Relaxed structures: P41212 TeO2(101) on P41212 SiO2(101)

2 cells of TeO2(101) on 2 of SiO2(101), with [1-1-1] along [1-1-1]; the film is strained by +2.7% and −4.8% in the plane and +0.4% along its normal. The learned potential PET-MAD placed the film on the substrate, for up to three pairs of terminations. DFT then relaxed up to 6 Å on each side of the interface, with the rest of the substrate held and the rest of the film rigid, and the same atoms of each slab alone.

The interface (160 O, 40 Si and 40 Te atoms), relaxed in r2SCAN+rVV10:
240
Lattice="4.9536 8.4577 0 -4.9536 8.4577 0 0 0 53.76" pbc="T T F"
O -1.046 5.023 7.029
O -1.047 13.48 7.029
Si -0.746 5.911 8.244
O -1.033 7.579 8.182
O 3.921 7.579 8.182
Si -0.746 14.369 8.244
O 0.823 5.942 8.784
O 0.823 14.4 8.784
O -0.398 1.629 8.994
O -2.837 9.314 8.994
O 2.117 9.314 8.994
O -0.398 10.087 8.994
Si 1.109 2.041 9.101
Si 1.109 10.499 9.101
Si -1.317 8.712 9.23
Si 3.637 8.712 9.23
O 1.571 3.469 9.447
O 1.571 11.927 9.447
O -1.627 5.465 9.606
O -1.627 13.923 9.606
Si 1.78 5.123 9.738
Si 1.78 13.581 9.738
O -1.165 8.297 10.772
O 3.789 8.297 10.772
O 1.321 5.317 11.264
O 1.321 13.775 11.264
Si -0.966 8.776 12.31
Si 3.987 8.776 12.31
O -1.3 10.358 12.312
O 3.653 10.358 12.312
O -4.385 8.535 12.742
O 0.569 8.535 12.742
O -0.569 4.381 12.845
Si 0.964 4.868 12.752
O -0.569 12.838 12.845
Si 0.964 13.326 12.752
O 1.908 3.646 13.218
O 1.908 12.104 13.218
Si -1.513 3.158 13.312
O -1.908 7.95 13.322
O 3.046 7.95 13.322
Si -1.513 11.616 13.312
O 1.174 6.131 13.731
O 1.174 14.589 13.731
Si -3.441 7.708 13.756
Si 1.512 7.708 13.756
O -1.174 2.687 14.817
O -1.174 11.144 14.817
O -3.651 8.242 15.262
O 1.303 8.242 15.262
Si -0.964 3.22 16.323
O -1.302 4.797 16.348
Si -0.964 11.678 16.323
O -1.303 13.255 16.348
O 0.569 2.978 16.757
Si -3.989 7.77 16.767
Si 0.964 7.77 16.767
O 0.569 11.436 16.757
O -0.569 7.282 16.861
O -0.569 15.74 16.861
O -3.046 6.547 17.233
O 1.908 6.547 17.233
Si -1.513 6.06 17.327
Si 3.441 6.06 17.327
O -1.908 10.851 17.337
O 3.046 10.851 17.337
O -3.779 9.033 17.747
O 1.174 9.033 17.747
Si -3.441 10.61 17.771
Si 1.512 10.61 17.771
O -1.174 5.588 18.832
O -1.174 14.046 18.832
O 1.302 2.685 19.277
O 1.303 11.143 19.277
Si -0.964 6.121 20.338
Si -0.964 14.579 20.338
O -1.302 7.698 20.363
O 3.651 7.698 20.363
Si 0.964 2.213 20.782
O 0.569 5.88 20.772
Si 0.964 10.671 20.782
O 0.569 14.337 20.772
O -0.569 1.726 20.876
O -0.569 10.183 20.876
O -3.046 9.449 21.249
O 1.908 9.449 21.249
Si -1.513 8.961 21.342
Si 3.441 8.961 21.342
O -1.908 5.295 21.352
O 3.046 5.295 21.352
O 1.187 11.92 21.741
O 1.175 3.472 21.759
Si 1.511 5.047 21.804
Si 1.501 13.491 21.773
O 3.909 8.531 22.82
O -1.119 8.663 22.859
O 1.289 5.497 23.341
O 1.115 13.877 23.295
Si 4.314 8.628 24.372
Si -0.774 8.66 24.424
O 2.265 11.856 24.529
O -4.086 8.093 24.64
O 0.81 8.469 24.618
Si 1.152 13.013 24.674
O -0.705 1.699 24.896
Si 1.134 4.938 24.861
O -1.552 7.343 24.969
O 2.169 3.73 25.145
O -0.337 4.326 25.126
O 3.3 7.664 25.159
O -1.333 9.976 25.208
O -0.227 12.364 25.168
Si -1.359 3.089 25.414
Si -3.052 7.259 25.565
Si 1.786 7.769 25.731
Si -1.456 11.502 25.754
O 1.522 14.15 25.769
O 1.32 6.201 25.863
O -1.723 3.082 26.974
O 1.76 8.708 27.018
O -2.935 7.805 27.067
O -1.645 11.567 27.386
Te -1.162 5.579 27.935
O 4.532 8.226 27.937
Te -3.858 9.358 27.95
O 0.049 7.043 28.187
O 0.741 10.853 28.171
Te 2.419 10.011 28.396
O 2.712 6.282 28.578
Te -0.365 14.705 28.615
O 0.011 4.484 28.858
Te -0.957 11.168 29.189
O -2.622 8.911 29.309
O -2.328 6.053 29.405
O 0.03 1.741 29.45
O -0.36 12.88 29.631
Te 1.177 6.857 29.786
O 1.877 8.596 29.832
O -2.796 11.964 30.124
O 2.628 11.286 30.27
O 0.057 15.396 30.31
Te 0.36 3.207 30.585
O -0.473 7.997 30.563
Te -2.269 7.494 30.786
Te 1.668 12.313 31.582
Te 4.02 8.22 31.796
O 0.263 11.012 31.77
O 0.958 1.685 31.922
O -1.461 5.891 31.897
O 2.735 6.846 31.905
O 0.96 4.968 32.58
O -1.589 9.208 32.59
Te 0.314 9.162 32.748
Te 2.841 4.88 32.789
O 2.889 11.809 32.978
O 0.412 16.038 32.978
O 3.011 9.008 33.446
O 0.535 13.237 33.446
Te -0.77 5.68 33.649
Te -3.247 9.909 33.649
O 0.11 7.353 33.87
O -2.366 11.582 33.87
O 0.039 2.541 34.393
O -2.438 6.77 34.393
O 3.009 5.752 34.456
O 0.532 9.981 34.456
Te 3.181 10.488 34.629
Te 0.704 14.716 34.629
Te 1.958 7.013 35.816
Te -0.519 11.242 35.816
O 0.669 5.617 35.962
O 3.841 8.948 35.97
O -1.808 9.846 35.962
O 1.364 13.177 35.97
O -1.182 3.78 36.657
O -3.659 8.009 36.657
Te 0.693 3.71 36.837
Te -1.784 7.939 36.837
O 3.262 6.383 37.037
O 0.785 10.612 37.037
O 0.908 7.811 37.505
O -1.569 12.04 37.505
Te 4.557 8.712 37.709
Te 2.08 12.941 37.709
O 0.484 1.927 37.929
O -1.993 6.156 37.929
O 0.905 4.555 38.515
O -1.572 8.784 38.515
O 2.889 9.801 38.453
O 0.413 14.03 38.453
Te 1.078 9.29 38.688
Te -1.399 13.519 38.688
Te -0.146 5.816 39.875
Te -2.623 10.045 39.875
O -1.435 4.42 40.021
O 1.737 7.75 40.029
O -3.911 8.648 40.021
O -0.74 11.979 40.029
O 1.668 11.041 40.716
O -0.808 15.269 40.716
Te -1.411 2.513 40.897
Te -3.888 6.741 40.897
O 1.158 5.186 41.096
O -1.319 9.415 41.096
O 1.281 2.385 41.565
O -1.196 6.614 41.565
Te 2.453 7.515 41.768
Te -0.024 11.744 41.768
O 3.354 9.181 42.007
O 0.877 13.409 42.007
O 0.777 8.577 42.472
O -1.7 12.806 42.472
O -1.171 3.354 42.584
O -3.647 7.582 42.584
Te 1.454 3.866 42.772
Te -1.022 8.095 42.772
Te -2.26 4.585 43.913
Te -4.737 8.813 43.913
O 3.908 7.443 44.01
O 1.431 11.672 44.01
O -0.306 6.601 44.169
O -2.783 10.83 44.169
O 2.114 5.694 44.863
O -0.363 9.923 44.863
Te 1.504 9.709 45.003
Te -0.973 13.938 45.003
O -0.877 3.847 45.105
O -3.354 8.076 45.105
O 4.281 9.516 45.718
O 1.804 13.745 45.718
Te 0.356 6.459 45.956
Te -2.121 10.688 45.956
O 1.228 8.099 46.25
O -1.249 12.328 46.25
O 2.031 10.719 46.513
O -0.446 14.948 46.513
Te -0.85 2.679 46.677
O 1.109 2.963 46.707
Te -3.327 6.908 46.677
O -1.368 7.192 46.707

The strained slab of P41212 TeO2(101) alone (80 O and 40 Te atoms), relaxed in r2SCAN+rVV10:
120
Lattice="4.9536 8.4577 0 -4.9536 8.4577 0 0 0 32" pbc="T T F"
Te -1.246 5.31 6.61
Te -3.723 9.539 6.61
O 2.423 12.273 6.563
O -0.054 16.501 6.563
O 0.176 6.869 6.771
O -2.301 11.097 6.771
O 2.841 6.25 7.118
O 0.364 10.479 7.118
Te 2.227 10.436 7.338
Te -0.25 14.665 7.338
O 0.027 4.29 7.538
O -2.45 8.519 7.538
O 0.248 1.69 8.175
O -2.228 5.92 8.175
Te 1.286 6.835 8.299
Te -1.19 11.064 8.299
O 2.061 8.536 8.432
O -0.415 12.764 8.432
O 2.518 11.094 9.097
O 0.041 15.322 9.097
O 2.087 3.721 9.229
O -0.389 7.951 9.229
Te 0.299 3.239 9.363
Te -2.177 7.468 9.363
Te 4.012 8.178 10.493
Te 1.535 12.407 10.493
O 0.928 1.696 10.666
O -1.548 5.925 10.666
O 2.698 6.85 10.691
O 0.222 11.079 10.691
O 0.885 4.976 11.331
O -1.592 9.205 11.331
Te 2.779 4.914 11.504
Te 0.302 9.143 11.504
O 2.878 11.818 11.716
O 0.402 16.047 11.716
O 3.001 9.017 12.185
O 0.525 13.246 12.185
Te -0.78 5.689 12.388
Te -3.257 9.918 12.388
O 0.1 7.362 12.609
O -2.377 11.591 12.609
O 0.029 2.55 13.132
O -2.448 6.779 13.132
O 2.999 5.761 13.194
O 0.522 9.99 13.194
Te 3.171 10.497 13.368
Te 0.694 14.726 13.368
Te 1.948 7.022 14.554
Te -0.529 11.251 14.554
O 0.659 5.626 14.701
O 3.83 8.957 14.708
O -1.818 9.855 14.701
O 1.354 13.186 14.708
O -1.192 3.789 15.396
O -3.669 8.018 15.396
Te 0.683 3.719 15.576
Te -1.794 7.948 15.576
O 3.252 6.392 15.775
O 0.775 10.621 15.775
O 0.898 7.82 16.244
O -1.579 12.049 16.244
Te 4.547 8.721 16.447
Te 2.07 12.95 16.447
O 0.474 1.936 16.668
O -2.003 6.165 16.668
O 2.879 9.81 17.191
O 0.403 14.039 17.191
O 0.895 4.564 17.253
O -1.582 8.793 17.253
Te 1.068 9.3 17.427
Te -1.409 13.528 17.427
Te -0.156 5.825 18.613
Te -2.633 10.054 18.613
O -1.445 4.429 18.76
O 1.727 7.76 18.768
O -3.921 8.658 18.76
O -0.75 11.989 18.768
O 1.658 11.05 19.455
O -0.818 15.279 19.455
Te -1.421 2.522 19.635
Te -3.898 6.751 19.635
O 1.148 5.195 19.835
O -1.329 9.424 19.835
O 1.271 2.394 20.303
O -1.206 6.623 20.303
Te 2.443 7.524 20.506
Te -0.034 11.753 20.506
O 3.344 9.19 20.745
O 0.867 13.419 20.745
O 0.767 8.586 21.211
O -1.71 12.815 21.211
O -1.181 3.363 21.323
O -3.658 7.592 21.323
Te 1.444 3.875 21.511
Te -1.032 8.104 21.511
Te 0.206 0.365 22.652
Te -2.271 4.594 22.652
O 3.897 7.452 22.748
O 1.421 11.681 22.748
O -0.316 6.61 22.907
O -2.793 10.839 22.907
O 2.104 5.704 23.602
O -0.373 9.933 23.602
Te 1.494 9.718 23.741
Te -0.983 13.947 23.741
O -0.887 3.856 23.843
O -3.364 8.085 23.843
O 4.271 9.525 24.456
O 1.794 13.754 24.456
Te 0.346 6.468 24.695
Te -2.131 10.697 24.695
O 1.218 8.108 24.989
O -1.259 12.337 24.989
O 2.021 10.729 25.252
O -0.456 14.957 25.252
Te -0.86 2.688 25.416
O 1.099 2.972 25.446
Te -3.337 6.917 25.416
O -1.378 7.201 25.446
